Relaxed point defects in Ti2SiC (P63/mmc)

Each is one defect in a periodic cell, named by the atoms that it adds and removes. Nearby atoms may have rearranged, and its site needn't be the most stable one. Unless it was free, the lattice is the bulk crystal's, which may come from another functional.

Cu in place of one Ti atom (C24CuSi24Ti47), relaxed in r2SCAN:
96
Lattice="-9.1367 -5.2751 0 9.1367 -5.2751 0 0 0 12.805" pbc="T T T"
C -1.529 -7.909 0.01
C 1.529 -7.909 0.01
C 0 -0.007 0.01
Ti -3.049 -7.031 1.178
Ti 0 -7.029 1.179
Ti 3.049 -7.031 1.178
Ti -7.61 -4.398 1.179
Ti -4.57 -4.395 1.171
Ti -1.523 -4.398 1.171
Ti 1.523 -4.398 1.171
Ti 4.57 -4.395 1.171
Ti 7.61 -4.398 1.179
Ti -3.044 -1.757 1.171
Ti 0 -1.763 1.178
Ti 3.044 -1.757 1.171
Si -3.039 -8.787 3.208
Si 0 -8.792 3.208
Si 3.039 -8.787 3.208
Si -1.523 -6.162 3.208
Si 1.523 -6.162 3.208
Si -4.594 -6.139 3.202
Si 4.594 -6.139 3.202
Si -3.046 -3.517 3.202
Si 0 -3.546 3.202
Si 3.046 -3.517 3.202
Si -1.516 -0.876 3.208
Si 1.516 -0.876 3.208
Ti -1.506 -9.661 5.248
Ti 1.506 -9.661 5.248
Ti 0 -7.053 5.248
Ti -3.064 -7.023 5.218
Ti 3.064 -7.023 5.218
Ti -4.576 -4.388 5.234
Ti -1.526 -4.407 5.234
Ti 1.526 -4.407 5.234
Ti 4.576 -4.388 5.234
Ti -3.035 -1.755 5.234
Ti 0 -1.78 5.218
Ti 3.035 -1.755 5.234
C -4.568 -7.91 6.408
C -1.56 -7.891 6.377
C 1.56 -7.891 6.377
C 4.568 -7.91 6.408
C -6.108 -5.265 6.415
C -3.048 -5.276 6.408
C 0 -5.295 6.415
C 3.048 -5.276 6.408
C 6.108 -5.265 6.415
C -1.521 -2.639 6.408
C 1.521 -2.639 6.408
C 0 -0.043 6.377
Cu 0 -8.792 7.532
Ti -3.012 -8.783 7.576
Ti 3.012 -8.783 7.576
Ti -1.513 -6.187 7.576
Ti 1.513 -6.187 7.576
Ti -7.638 -6.129 7.576
Ti -4.576 -6.15 7.575
Ti 4.576 -6.15 7.575
Ti 7.638 -6.129 7.576
Ti -3.046 -3.517 7.575
Ti 0 -3.526 7.575
Ti 3.046 -3.517 7.575
Si -1.417 -9.61 9.588
Si 1.417 -9.61 9.588
Si 0 -7.156 9.588
Si -3.043 -7.035 9.596
Si 3.043 -7.035 9.596
Si -4.561 -4.399 9.607
Si -1.524 -4.388 9.607
Si 1.524 -4.388 9.607
Si 4.561 -4.399 9.607
Si -3.052 -1.763 9.607
Si 0 -1.755 9.596
Si 3.052 -1.763 9.607
Ti -3.04 -8.793 11.626
Ti 3.04 -8.793 11.626
Ti -4.568 -6.155 11.626
Ti -1.519 -6.159 11.626
Ti 1.519 -6.159 11.626
Ti 4.568 -6.155 11.626
Ti -7.616 -6.149 11.626
Ti 7.616 -6.149 11.626
Ti -3.046 -3.517 11.635
Ti 0 -3.516 11.626
Ti 3.046 -3.517 11.635
Ti 0 -8.792 11.671
C -4.566 -7.913 12.801
C 4.566 -7.913 12.801
C -6.093 -5.274 12.801
C -3.045 -5.277 12.801
C 0 -5.277 12.801
C 3.045 -5.277 12.801
C 6.093 -5.274 12.801
C -1.522 -2.636 12.801
C 1.522 -2.636 12.801

Cu in place of one Si atom (C24CuSi23Ti48), relaxed in r2SCAN:
96
Lattice="-9.1367 -5.2751 0 9.1367 -5.2751 0 0 0 12.805" pbc="T T T"
C -4.568 -7.91 0.027
C -6.091 -5.272 0.001
C -3.046 -5.272 0.028
C 0.003 -5.276 0.001
C 3.05 -5.273 0.028
C 6.096 -5.272 0
C -4.564 -2.635 0.028
C -1.52 -2.639 0.028
C 1.525 -2.639 0.028
Ti -1.495 -9.655 1.083
Ti 1.501 -9.655 1.082
Ti 0.003 -7.061 1.082
Ti -6.098 -7.021 1.197
Ti -3.025 -7.043 1.172
Ti 3.03 -7.043 1.172
Ti 6.103 -7.021 1.197
Ti -4.58 -4.392 1.199
Ti -1.515 -4.408 1.197
Ti 1.52 -4.408 1.199
Ti 4.585 -4.392 1.197
Ti 0.002 -1.736 1.172
Si -2.823 -8.813 3.202
Cu 0.005 -8.789 3.202
Si 2.827 -8.815 3.202
Si -1.389 -6.337 3.202
Si 1.394 -6.332 3.202
Si -4.554 -6.164 3.202
Si 4.556 -6.161 3.202
Si -7.705 -5.948 3.202
Si 7.707 -5.95 3.202
Si -3.039 -3.514 3.202
Si -0.001 -3.499 3.202
Si 3.051 -3.512 3.202
Ti -6.098 -7.021 5.207
Ti -3.025 -7.042 5.233
Ti 3.03 -7.043 5.232
Ti 6.103 -7.021 5.207
Ti -4.58 -4.392 5.206
Ti -1.515 -4.408 5.207
Ti 1.52 -4.408 5.206
Ti 4.585 -4.392 5.207
Ti 0.003 -1.736 5.233
Ti -1.495 -9.655 5.322
Ti 1.501 -9.655 5.322
Ti 0.003 -7.06 5.322
C -4.568 -7.91 6.377
C -6.09 -5.272 6.404
C -3.045 -5.272 6.376
C 0.003 -5.276 6.404
C 3.051 -5.272 6.376
C 6.096 -5.272 6.404
C -4.564 -2.635 6.376
C -1.52 -2.639 6.377
C 1.525 -2.639 6.376
C -1.53 -7.906 6.469
C 1.535 -7.906 6.469
C 0.003 -0.01 6.469
Ti -3.043 -3.515 7.545
Ti 3.048 -3.515 7.545
Ti 0.003 -8.79 7.648
Ti -4.565 -6.153 7.555
Ti 4.571 -6.153 7.555
Ti -1.535 -6.131 7.595
Ti 1.54 -6.131 7.595
Ti -6.062 -3.513 7.595
Ti 0.003 -3.515 7.555
Ti 6.068 -3.513 7.596
Ti -1.531 -0.901 7.596
Ti 1.537 -0.901 7.595
Si -3.082 -7.009 9.605
Si 0.003 -6.966 9.605
Si 3.087 -7.009 9.605
Si -7.554 -4.427 9.605
Si -4.516 -4.414 9.605
Si 4.521 -4.414 9.605
Si 7.559 -4.428 9.605
Si -1.529 -4.342 9.605
Si 1.533 -4.342 9.605
Si -3.085 -1.79 9.605
Si 0.003 -1.802 9.605
Si 3.09 -1.79 9.605
Ti 0.003 -8.79 11.561
Ti -1.535 -6.131 11.614
Ti 1.54 -6.131 11.614
Ti -6.062 -3.513 11.614
Ti 6.068 -3.513 11.614
Ti -1.531 -0.902 11.614
Ti 1.536 -0.901 11.614
Ti -4.566 -6.153 11.654
Ti 4.571 -6.153 11.655
Ti -3.043 -3.515 11.665
Ti 0.003 -3.515 11.654
Ti 3.048 -3.516 11.665
C -1.53 -7.906 12.74
C 1.535 -7.906 12.74
C 0.003 -0.01 12.74

Cu in place of one C atom (C23CuSi24Ti48), relaxed in r2SCAN:
96
Lattice="-9.1367 -5.2751 0 9.1367 -5.2751 0 0 0 12.805" pbc="T T T"
C -1.531 -7.899 0
C 1.531 -7.899 0
C -6.075 -5.275 0
C -3.046 -5.275 0
C 0 -5.275 0
C 3.046 -5.275 0
C 6.075 -5.275 0
C -1.531 -2.651 0
C 1.531 -2.651 0
C -4.568 -2.638 0
C 4.568 -2.638 0
Cu 0 0 0
Ti -3.06 -7.012 1.171
Ti 0 -7.044 1.162
Ti 3.06 -7.012 1.171
Ti -4.543 -4.394 1.171
Ti -1.534 -4.419 1.171
Ti 1.534 -4.419 1.171
Ti 4.543 -4.394 1.171
Ti -3.036 -1.753 1.162
Ti 3.036 -1.753 1.162
Ti -7.453 -4.303 1.291
Ti 7.453 -4.303 1.291
Ti 0 -1.944 1.291
Si 0 -8.831 3.211
Si -4.592 -6.196 3.202
Si -1.475 -6.154 3.202
Si 1.475 -6.154 3.202
Si 4.592 -6.196 3.202
Si 0 -3.692 3.224
Si -3.07 -3.476 3.202
Si 3.07 -3.476 3.202
Si -5.94 -3.429 3.224
Si 5.94 -3.429 3.224
Si -1.489 -0.859 3.211
Si 1.489 -0.859 3.211
Ti -3.047 -7.026 5.233
Ti 0 -7.037 5.24
Ti 3.047 -7.026 5.233
Ti -7.607 -4.392 5.218
Ti -4.561 -4.398 5.233
Ti -1.528 -4.401 5.233
Ti 1.528 -4.401 5.233
Ti 4.561 -4.398 5.233
Ti 7.607 -4.392 5.218
Ti -3.043 -1.757 5.24
Ti 0 -1.767 5.218
Ti 3.043 -1.757 5.24
C -1.523 -7.913 6.402
C 1.523 -7.913 6.402
C -6.091 -5.275 6.402
C -3.046 -5.275 6.402
C 0 -5.275 6.402
C 3.046 -5.275 6.402
C 6.091 -5.275 6.402
C -4.568 -2.638 6.402
C -1.523 -2.637 6.402
C 1.523 -2.637 6.402
C 4.568 -2.638 6.402
C 0 0 6.402
Ti 0 -8.783 7.587
Ti -4.561 -6.152 7.572
Ti 4.561 -6.152 7.572
Ti -1.528 -6.149 7.572
Ti 1.528 -6.149 7.572
Ti -6.094 -3.518 7.565
Ti -3.047 -3.524 7.572
Ti 0 -3.513 7.565
Ti 3.047 -3.524 7.572
Ti 6.094 -3.518 7.565
Ti -1.53 -0.883 7.587
Ti 1.53 -0.883 7.587
Si -3.07 -7.075 9.603
Si 3.07 -7.075 9.603
Si 0 -6.859 9.581
Si -7.648 -4.416 9.594
Si -4.592 -4.354 9.603
Si -1.475 -4.396 9.603
Si 1.475 -4.396 9.603
Si 4.592 -4.354 9.603
Si 7.648 -4.416 9.594
Si -3.197 -1.846 9.581
Si 3.197 -1.846 9.581
Si 0 -1.719 9.594
Ti 0 -8.606 11.514
Ti -1.684 -0.972 11.514
Ti 1.684 -0.972 11.514
Ti -4.543 -6.156 11.634
Ti 4.543 -6.156 11.634
Ti -1.534 -6.131 11.634
Ti 1.534 -6.131 11.634
Ti -6.101 -3.522 11.643
Ti -3.06 -3.538 11.634
Ti 0 -3.506 11.643
Ti 3.06 -3.538 11.634
Ti 6.101 -3.522 11.643

Ag in place of one Ti atom (AgC24Si24Ti47), relaxed in r2SCAN:
96
Lattice="-9.1367 -5.2751 0 9.1367 -5.2751 0 0 0 12.805" pbc="T T T"
C -4.572 -7.905 0.016
C 4.577 -7.905 0.016
C -6.09 -5.273 0.012
C -3.052 -5.272 0.016
C 0.002 -5.276 0.012
C 3.057 -5.272 0.016
C 6.095 -5.273 0.013
C -1.518 -2.645 0.017
C 1.522 -2.644 0.016
Ti -1.512 -9.665 1.149
Ti 1.517 -9.665 1.149
Ti 0.003 -7.042 1.149
Ti -6.094 -7.028 1.188
Ti -3.043 -7.032 1.18
Ti 3.048 -7.032 1.179
Ti -4.572 -4.392 1.187
Ti -1.52 -4.402 1.188
Ti 1.524 -4.402 1.187
Ti 4.577 -4.392 1.188
Ti -3.038 -1.753 1.188
Ti 0.003 -1.757 1.18
Si -2.999 -8.793 3.202
Si 0.003 -8.79 3.2
Si 3.005 -8.793 3.202
Si -1.495 -6.189 3.202
Si 1.502 -6.189 3.202
Si -7.63 -6.113 3.202
Si -4.589 -6.138 3.196
Si 4.592 -6.14 3.196
Si 7.636 -6.113 3.201
Si -3.044 -3.516 3.197
Si 0.003 -3.543 3.196
Si 3.047 -3.515 3.197
Ti -6.104 -7.025 5.209
Ti -3.068 -7.017 5.194
Ti 3.074 -7.017 5.195
Ti -4.579 -4.384 5.209
Ti -1.522 -4.411 5.209
Ti 1.527 -4.411 5.209
Ti 4.585 -4.385 5.209
Ti -3.028 -1.75 5.209
Ti 0.003 -1.786 5.194
Ti -1.488 -9.651 5.267
Ti 1.494 -9.651 5.268
Ti 0.003 -7.069 5.268
C -4.574 -7.904 6.381
C -1.583 -7.875 6.372
C 1.588 -7.875 6.373
C 4.58 -7.904 6.382
C -6.106 -5.263 6.396
C -3.053 -5.269 6.382
C 0.003 -5.294 6.396
C 3.059 -5.269 6.382
C 6.112 -5.263 6.395
C -1.518 -2.647 6.381
C 1.524 -2.647 6.382
C 0.003 -0.071 6.372
Ti -3.042 -8.774 7.551
Ti 3.048 -8.774 7.553
Ti -1.533 -6.162 7.552
Ti 1.539 -6.161 7.553
Ti -4.579 -6.145 7.556
Ti 4.585 -6.145 7.557
Ti -3.042 -3.515 7.558
Ti 0.003 -3.531 7.556
Ti 3.048 -3.515 7.558
Ti -1.506 -0.885 7.551
Ti 1.511 -0.885 7.553
Ag 0.002 -8.791 8.038
Si -3.077 -7.015 9.604
Si 3.084 -7.011 9.604
Si 0.003 -6.703 9.628
Si -7.326 -4.559 9.628
Si 7.33 -4.56 9.627
Si -4.529 -4.388 9.605
Si -1.544 -4.364 9.605
Si 1.55 -4.366 9.605
Si 4.532 -4.385 9.605
Si -3.054 -1.795 9.605
Si 0 -1.795 9.604
Si 3.062 -1.793 9.605
Ti 0.003 -8.79 11.593
Ti -4.576 -6.147 11.637
Ti -1.539 -6.137 11.642
Ti 1.543 -6.137 11.642
Ti 4.581 -6.147 11.638
Ti -6.066 -3.508 11.642
Ti -3.043 -3.516 11.649
Ti 0.002 -3.527 11.637
Ti 3.048 -3.515 11.649
Ti 6.071 -3.508 11.643
Ti -1.526 -0.901 11.643
Ti 1.53 -0.902 11.642
C 0.003 -10.545 12.777
C -1.517 -7.913 12.777
C 1.522 -7.913 12.776

Ag in place of one Si atom (AgC24Si23Ti48), relaxed in r2SCAN:
96
Lattice="-9.1367 -5.2751 0 9.1367 -5.2751 0 0 0 12.805" pbc="T T T"
C -3.045 -5.276 0.016
C 3.045 -5.276 0.016
C -4.569 -2.638 0.016
C -1.523 -2.636 0.016
C 1.523 -2.636 0.016
C 4.569 -2.638 0.016
Ti 0 -7.029 1.071
Ti -7.61 -4.398 1.071
Ti 7.61 -4.398 1.071
Ti -6.093 -7.03 1.184
Ti -3.032 -7.041 1.172
Ti 3.032 -7.041 1.172
Ti 6.093 -7.03 1.184
Ti -4.572 -4.396 1.184
Ti -1.521 -4.399 1.184
Ti 1.521 -4.399 1.184
Ti 4.572 -4.396 1.184
Ti 0 -1.743 1.172
Si -2.918 -8.848 3.201
Ag 0 -8.792 3.201
Si 2.918 -8.848 3.201
Si -4.564 -6.157 3.201
Si -1.41 -6.236 3.201
Si 1.41 -6.236 3.201
Si 4.564 -6.157 3.201
Si -7.629 -6.016 3.201
Si 7.629 -6.016 3.201
Si -3.046 -3.517 3.201
Si 0 -3.512 3.201
Si 3.046 -3.517 3.201
Ti -6.093 -7.03 5.218
Ti -3.032 -7.041 5.23
Ti 3.032 -7.041 5.23
Ti 6.093 -7.03 5.218
Ti -4.572 -4.396 5.218
Ti -1.521 -4.399 5.218
Ti 1.521 -4.399 5.218
Ti 4.572 -4.396 5.218
Ti 0 -1.743 5.23
Ti 0 -7.029 5.331
Ti -7.61 -4.398 5.331
Ti 7.61 -4.398 5.331
C -6.087 -5.277 6.417
C -3.045 -5.276 6.386
C 0 -5.271 6.417
C 3.045 -5.276 6.386
C 6.087 -5.277 6.417
C -4.569 -2.638 6.386
C -1.523 -2.636 6.386
C 1.523 -2.636 6.386
C 4.569 -2.638 6.386
C -1.533 -7.907 6.457
C 1.533 -7.907 6.457
C 0 -0.012 6.457
Ti 0 -8.792 7.632
Ti -4.565 -6.156 7.562
Ti 4.565 -6.156 7.562
Ti -1.539 -6.134 7.6
Ti 1.539 -6.134 7.6
Ti -6.066 -3.513 7.6
Ti -3.046 -3.517 7.553
Ti 0 -3.513 7.562
Ti 3.046 -3.517 7.553
Ti 6.066 -3.513 7.6
Ti -1.532 -0.903 7.6
Ti 1.532 -0.903 7.6
Si -3.084 -7.012 9.604
Si 0 -6.988 9.604
Si 3.084 -7.012 9.604
Si -7.575 -4.418 9.604
Si -4.52 -4.417 9.604
Si 4.52 -4.417 9.604
Si 7.575 -4.418 9.604
Si -1.529 -4.343 9.604
Si 1.529 -4.343 9.604
Si -3.088 -1.79 9.604
Si 0 -1.802 9.604
Si 3.088 -1.79 9.604
Ti 0 -8.792 11.575
Ti -4.565 -6.156 11.645
Ti 4.565 -6.156 11.645
Ti -1.539 -6.134 11.607
Ti 1.539 -6.134 11.607
Ti -6.066 -3.513 11.607
Ti 0 -3.513 11.645
Ti 6.066 -3.513 11.607
Ti -1.532 -0.903 11.607
Ti 1.532 -0.903 11.607
Ti -3.046 -3.517 11.654
Ti 3.046 -3.517 11.654
C -1.533 -7.907 12.75
C 1.533 -7.907 12.75
C -6.087 -5.277 12.791
C 0 -5.271 12.791
C 6.087 -5.277 12.791
C 0 -0.012 12.75

Ag in place of one C atom (AgC23Si24Ti48), relaxed in r2SCAN:
96
Lattice="-9.1367 -5.2751 0 9.1367 -5.2751 0 0 0 12.805" pbc="T T T"
C -1.532 -7.904 0.001
C 1.537 -7.904 0.001
C -6.076 -5.267 0.001
C 6.082 -5.267 0.002
C -1.52 -2.65 0.002
C 1.526 -2.65 0.001
Ag 0 0 0.261
Ti 0.003 -7.051 1.156
Ti -6.105 -7.022 1.156
Ti -3.079 -6.992 1.156
Ti 3.084 -6.993 1.156
Ti -4.514 -4.383 1.156
Ti -1.536 -4.445 1.156
Ti 1.542 -4.445 1.156
Ti 4.519 -4.383 1.156
Ti -3.025 -1.747 1.156
Ti -1.827 -9.491 1.396
Ti -7.305 -4.218 1.394
Ti 0.004 -2.112 1.396
Si 0.002 -8.803 3.212
Si -3.362 -8.606 3.239
Si -4.601 -6.164 3.197
Si -1.493 -6.18 3.197
Si 1.498 -6.178 3.197
Si 4.608 -6.164 3.197
Si -7.622 -6.146 3.212
Si 0.003 -3.884 3.239
Si -3.034 -3.478 3.197
Si 3.039 -3.478 3.197
Si -5.772 -3.332 3.239
Si -1.509 -0.871 3.212
Ti -1.539 -9.659 5.185
Ti -6.088 -7.033 5.242
Ti -3.052 -7.015 5.248
Ti 0.002 -7.031 5.242
Ti 3.057 -7.015 5.247
Ti -7.593 -4.384 5.185
Ti -4.547 -4.395 5.247
Ti -1.53 -4.411 5.248
Ti 1.535 -4.411 5.248
Ti 4.551 -4.395 5.248
Ti -3.044 -1.757 5.242
Ti 0.003 -1.779 5.185
C -4.57 -7.909 6.414
C -1.521 -7.913 6.394
C 1.526 -7.913 6.394
C -9.134 -5.274 6.363
C -6.089 -5.272 6.394
C -3.043 -5.274 6.419
C 0.002 -5.278 6.414
C 3.048 -5.274 6.419
C 6.095 -5.272 6.394
C -4.562 -2.634 6.413
C -1.518 -2.636 6.394
C 1.523 -2.636 6.394
Ti -3.034 -8.796 7.562
Ti 0.003 -8.789 7.569
Ti -7.61 -6.154 7.569
Ti -1.526 -6.151 7.579
Ti 1.531 -6.152 7.579
Ti -4.562 -6.149 7.579
Ti 4.567 -6.149 7.578
Ti -6.098 -3.52 7.562
Ti -3.042 -3.521 7.578
Ti 0.002 -3.505 7.562
Ti 3.047 -3.521 7.579
Ti -1.522 -0.879 7.569
Si -1.456 -9.706 9.585
Si -5.931 -7.122 9.572
Si -3.08 -7.088 9.601
Si 3.086 -7.088 9.601
Si 0.003 -6.851 9.572
Si -7.675 -4.431 9.585
Si -1.453 -4.398 9.601
Si 1.458 -4.399 9.601
Si -4.595 -4.334 9.601
Si 4.601 -4.335 9.601
Si -3.201 -1.848 9.571
Si 0.003 -1.684 9.585
Ti 0.003 -8.582 11.484
Ti -7.431 -6.256 11.484
Ti -1.701 -0.982 11.482
Ti -3.033 -8.796 11.641
Ti -4.545 -6.151 11.621
Ti 4.55 -6.151 11.621
Ti -1.532 -6.135 11.621
Ti 1.538 -6.136 11.621
Ti -6.097 -3.52 11.641
Ti -3.051 -3.534 11.621
Ti 0.003 -3.504 11.641
Ti 3.057 -3.535 11.621
C -4.578 -7.904 12.79
C -3.043 -5.273 12.776
C 0.003 -5.288 12.79
C 3.048 -5.274 12.776
C -4.553 -2.629 12.79

Hg in place of one Ti atom (C24HgSi24Ti47), relaxed in r2SCAN:
96
Lattice="-9.1367 -5.2751 0 9.1367 -5.2751 0 0 0 12.805" pbc="T T T"
C -4.576 -7.903 0.021
C 4.576 -7.903 0.021
C -6.093 -5.274 0.016
C -3.058 -5.273 0.021
C 0 -5.278 0.016
C 3.058 -5.273 0.021
C 6.093 -5.274 0.016
C -1.518 -2.649 0.021
C 1.518 -2.649 0.021
Ti -1.512 -9.665 1.141
Ti 1.512 -9.665 1.141
Ti 0 -7.046 1.141
Ti -6.098 -7.028 1.191
Ti -3.044 -7.034 1.178
Ti 3.044 -7.034 1.178
Ti 6.098 -7.028 1.191
Ti -4.577 -4.393 1.191
Ti -1.521 -4.405 1.191
Ti 1.521 -4.405 1.191
Ti 4.577 -4.393 1.191
Ti 0 -1.757 1.178
Si -2.999 -8.796 3.198
Si 0 -8.792 3.194
Si 2.999 -8.796 3.198
Si -1.495 -6.192 3.198
Si 1.495 -6.192 3.198
Si -7.633 -6.111 3.198
Si -4.588 -6.143 3.192
Si 4.588 -6.143 3.192
Si 7.633 -6.111 3.198
Si -3.046 -3.517 3.195
Si 0 -3.539 3.192
Si 3.046 -3.517 3.195
Ti -3.071 -7.019 5.191
Ti 3.071 -7.019 5.191
Ti -4.583 -4.387 5.202
Ti -1.524 -4.413 5.202
Ti 1.524 -4.413 5.202
Ti 4.583 -4.387 5.202
Ti -3.03 -1.75 5.202
Ti 0 -1.788 5.191
Ti 3.03 -1.75 5.202
Ti -1.492 -9.653 5.262
Ti 1.492 -9.653 5.262
Ti 0 -7.069 5.262
C -4.578 -7.904 6.374
C -1.586 -7.876 6.363
C 1.586 -7.876 6.363
C 4.578 -7.904 6.374
C -6.11 -5.264 6.387
C -3.058 -5.271 6.374
C 0 -5.297 6.387
C 3.058 -5.271 6.374
C 6.11 -5.264 6.387
C -1.52 -2.651 6.374
C 1.52 -2.651 6.374
C 0 -0.073 6.363
Ti -3.05 -8.771 7.547
Ti 3.05 -8.771 7.547
Ti -1.543 -6.161 7.547
Ti 1.543 -6.161 7.547
Ti -3.046 -3.517 7.547
Ti 3.046 -3.517 7.547
Ti -1.507 -0.894 7.547
Ti 1.507 -0.894 7.547
Ti -4.588 -6.143 7.553
Ti 4.588 -6.143 7.553
Ti 0 -3.539 7.553
Hg 0 -8.792 8.211
Si -3.107 -6.998 9.604
Si 3.107 -6.998 9.604
Si 0 -6.52 9.645
Si -7.169 -4.653 9.645
Si 7.169 -4.653 9.645
Si -4.504 -4.376 9.6
Si -1.572 -4.35 9.6
Si 1.572 -4.35 9.6
Si 4.504 -4.376 9.6
Si -3.061 -1.824 9.6
Si 0 -1.829 9.604
Si 3.061 -1.824 9.6
Ti 0 -8.792 11.576
Ti -4.587 -6.144 11.636
Ti -1.551 -6.134 11.643
Ti 1.551 -6.134 11.643
Ti 4.587 -6.144 11.636
Ti -6.059 -3.503 11.643
Ti 0 -3.538 11.636
Ti 6.059 -3.503 11.643
Ti -1.527 -0.914 11.643
Ti 1.527 -0.914 11.643
Ti -3.046 -3.517 11.655
Ti 3.046 -3.517 11.655
C 0 -10.543 12.765
C -1.517 -7.916 12.765
C 1.517 -7.916 12.765

Hg in place of one Si atom (C24HgSi23Ti48), relaxed in r2SCAN:
96
Lattice="-9.1367 -5.2751 0 9.1367 -5.2751 0 0 0 12.805" pbc="T T T"
C -3.041 -5.278 -0.001
C 3.041 -5.278 -0.001
C -4.573 -2.64 -0.001
C -1.522 -2.632 -0.001
C 1.522 -2.632 -0.001
C 4.573 -2.64 -0.001
Ti 0 -7.004 1.101
Ti -7.589 -4.411 1.101
Ti 7.589 -4.411 1.101
Ti -3.04 -7.037 1.177
Ti 3.04 -7.037 1.177
Ti -4.561 -4.401 1.163
Ti -1.523 -4.387 1.163
Ti 1.523 -4.387 1.163
Ti 4.561 -4.401 1.163
Ti -3.053 -1.763 1.163
Ti 0 -1.752 1.177
Ti 3.053 -1.763 1.163
Hg 0 -8.792 3.201
Si -4.572 -6.152 3.201
Si 4.572 -6.152 3.201
Si -7.548 -6.126 3.201
Si -1.465 -6.112 3.201
Si 1.465 -6.112 3.201
Si 7.548 -6.126 3.201
Si -6.083 -3.588 3.201
Si 6.083 -3.588 3.201
Si -3.046 -3.517 3.201
Si 0 -3.521 3.201
Si 3.046 -3.517 3.201
Ti -3.04 -7.037 5.225
Ti 3.04 -7.037 5.225
Ti -4.561 -4.401 5.24
Ti -1.523 -4.387 5.24
Ti 1.523 -4.387 5.24
Ti 4.561 -4.401 5.24
Ti -3.053 -1.763 5.24
Ti 0 -1.752 5.225
Ti 3.053 -1.763 5.24
Ti 0 -7.004 5.302
Ti -7.589 -4.411 5.302
Ti 7.589 -4.411 5.302
C -1.53 -7.908 6.424
C 1.53 -7.908 6.424
C -6.081 -5.281 6.427
C -3.041 -5.278 6.403
C 0 -5.263 6.427
C 3.041 -5.278 6.403
C 6.081 -5.281 6.427
C -4.573 -2.64 6.403
C -1.522 -2.632 6.403
C 1.522 -2.632 6.403
C 4.573 -2.64 6.403
C 0 -0.009 6.424
Ti 0 -8.792 7.595
Ti -4.562 -6.158 7.581
Ti 4.562 -6.158 7.581
Ti -1.531 -6.146 7.595
Ti 1.531 -6.146 7.595
Ti -6.08 -3.514 7.595
Ti -3.046 -3.517 7.571
Ti 0 -3.509 7.581
Ti 3.046 -3.517 7.571
Ti 6.08 -3.514 7.595
Ti -1.526 -0.891 7.595
Ti 1.526 -0.891 7.595
Si -3.057 -7.027 9.604
Si 0 -7.03 9.604
Si 3.057 -7.027 9.604
Si -7.611 -4.398 9.604
Si -4.54 -4.401 9.604
Si -1.533 -4.369 9.604
Si 1.533 -4.369 9.604
Si 4.54 -4.401 9.604
Si 7.611 -4.398 9.604
Si -3.064 -1.78 9.604
Si 0 -1.772 9.604
Si 3.064 -1.78 9.604
Ti 0 -8.792 11.613
Ti -4.562 -6.158 11.627
Ti 4.562 -6.158 11.627
Ti -1.531 -6.146 11.612
Ti 1.531 -6.146 11.612
Ti -6.08 -3.514 11.612
Ti -3.046 -3.517 11.636
Ti 0 -3.509 11.627
Ti 3.046 -3.517 11.636
Ti 6.08 -3.514 11.612
Ti -1.526 -0.891 11.612
Ti 1.526 -0.891 11.612
C -1.53 -7.908 12.783
C 1.53 -7.908 12.783
C -6.081 -5.281 12.781
C 0 -5.263 12.781
C 6.081 -5.281 12.781
C 0 -0.009 12.783

Hg in place of one C atom (C23HgSi24Ti48), relaxed in r2SCAN:
96
Lattice="-9.1367 -5.2751 0 9.1367 -5.2751 0 0 0 12.805" pbc="T T T"
C -4.567 -7.911 -0.001
C -1.531 -7.894 0.001
C 1.536 -7.894 0.001
Hg -9.133 -5.273 0.012
C -6.068 -5.273 0.001
C -3.043 -5.274 -0.001
C 0.003 -5.275 0
C 3.048 -5.274 -0.001
C 6.073 -5.273 0.001
C -1.53 -2.654 0.001
C 1.535 -2.654 0.001
C -4.565 -2.636 0
Ti -6.098 -7.026 1.156
Ti -3.07 -6.999 1.171
Ti 0.003 -7.043 1.156
Ti 3.075 -6.998 1.171
Ti -4.523 -4.388 1.171
Ti -1.536 -4.434 1.171
Ti 1.541 -4.434 1.171
Ti 4.528 -4.388 1.171
Ti -3.033 -1.751 1.157
Ti -1.785 -9.516 1.397
Ti -7.346 -4.241 1.397
Ti 0.003 -2.063 1.397
Si 0.003 -8.79 3.227
Si -3.311 -8.636 3.24
Si -7.611 -6.153 3.227
Si -4.606 -6.18 3.202
Si -1.477 -6.175 3.202
Si 1.482 -6.174 3.202
Si 4.611 -6.179 3.202
Si 0.002 -3.825 3.24
Si -3.046 -3.467 3.202
Si 3.051 -3.467 3.202
Si -5.821 -3.361 3.24
Si -1.52 -0.878 3.227
Ti -1.533 -9.662 5.206
Ti -6.09 -7.031 5.248
Ti -3.049 -7.019 5.24
Ti 0.003 -7.034 5.248
Ti 3.054 -7.019 5.241
Ti -7.599 -4.387 5.206
Ti -4.551 -4.396 5.241
Ti -1.529 -4.406 5.24
Ti 1.534 -4.406 5.24
Ti 4.556 -4.396 5.241
Ti -3.041 -1.756 5.248
Ti 0.003 -1.772 5.206
C -4.566 -7.911 6.404
C -1.52 -7.912 6.403
C 1.525 -7.912 6.403
C -9.134 -5.274 6.399
C -6.089 -5.274 6.403
C -3.043 -5.274 6.405
C 0.003 -5.274 6.404
C 3.048 -5.274 6.405
C 6.095 -5.274 6.403
C -4.566 -2.636 6.405
C -1.52 -2.635 6.403
C 1.525 -2.635 6.403
Ti -3.039 -8.793 7.559
Ti 0.003 -8.777 7.596
Ti -7.6 -6.159 7.596
Ti -4.553 -6.151 7.568
Ti 4.558 -6.151 7.568
Ti -1.529 -6.143 7.568
Ti 1.534 -6.143 7.568
Ti -6.093 -3.518 7.559
Ti -3.048 -3.528 7.568
Ti 0.003 -3.511 7.559
Ti 3.053 -3.528 7.568
Ti -1.532 -0.884 7.596
Si -1.505 -9.678 9.581
Si -5.829 -7.182 9.567
Si -3.059 -7.085 9.604
Si 3.064 -7.085 9.605
Si 0.002 -6.732 9.567
Si -7.626 -4.403 9.58
Si -4.604 -4.354 9.605
Si -1.467 -4.381 9.604
Si 1.472 -4.382 9.604
Si 4.609 -4.355 9.605
Si -3.302 -1.906 9.568
Si 0.002 -1.74 9.581
Ti 0.003 -8.49 11.416
Ti -7.351 -6.303 11.416
Ti -1.78 -1.027 11.417
Ti -3.033 -8.796 11.65
Ti -4.526 -6.157 11.633
Ti 4.531 -6.157 11.634
Ti -1.537 -6.116 11.633
Ti 1.542 -6.116 11.633
Ti -3.067 -3.548 11.633
Ti 0.003 -3.503 11.65
Ti 3.072 -3.548 11.633
Ti -6.099 -3.521 11.65
